Relaxed surfaces of ZrYSb (I4/mmm)

Miller indices refer to the conventional cell with roughly a = 4.2 Å, c = 16.3 Å. A slab's termination, or an adsorbate's site, needn't be the most stable one. Unless it was free, the lattice is the bulk crystal's, which may come from another functional.

A (001) slab (4 Sb, 4 Y and 4 Zr atoms, net moment 0.3 μB), relaxed in r2SCAN:
12
Lattice="4.2781 0 0 0 4.2781 0 0 0 29.529" pbc="T T F"
Y 0 0 7.849
Sb 2.139 2.139 8.38
Zr 2.139 0 10.594
Zr 0 2.139 10.594
Sb 2.139 2.139 12.814
Y 0 0 13.539
Y 2.139 2.139 15.99
Sb 0 0 16.715
Zr 2.139 0 18.935
Zr 0 2.139 18.935
Sb 0 0 21.149
Y 2.139 2.139 21.68
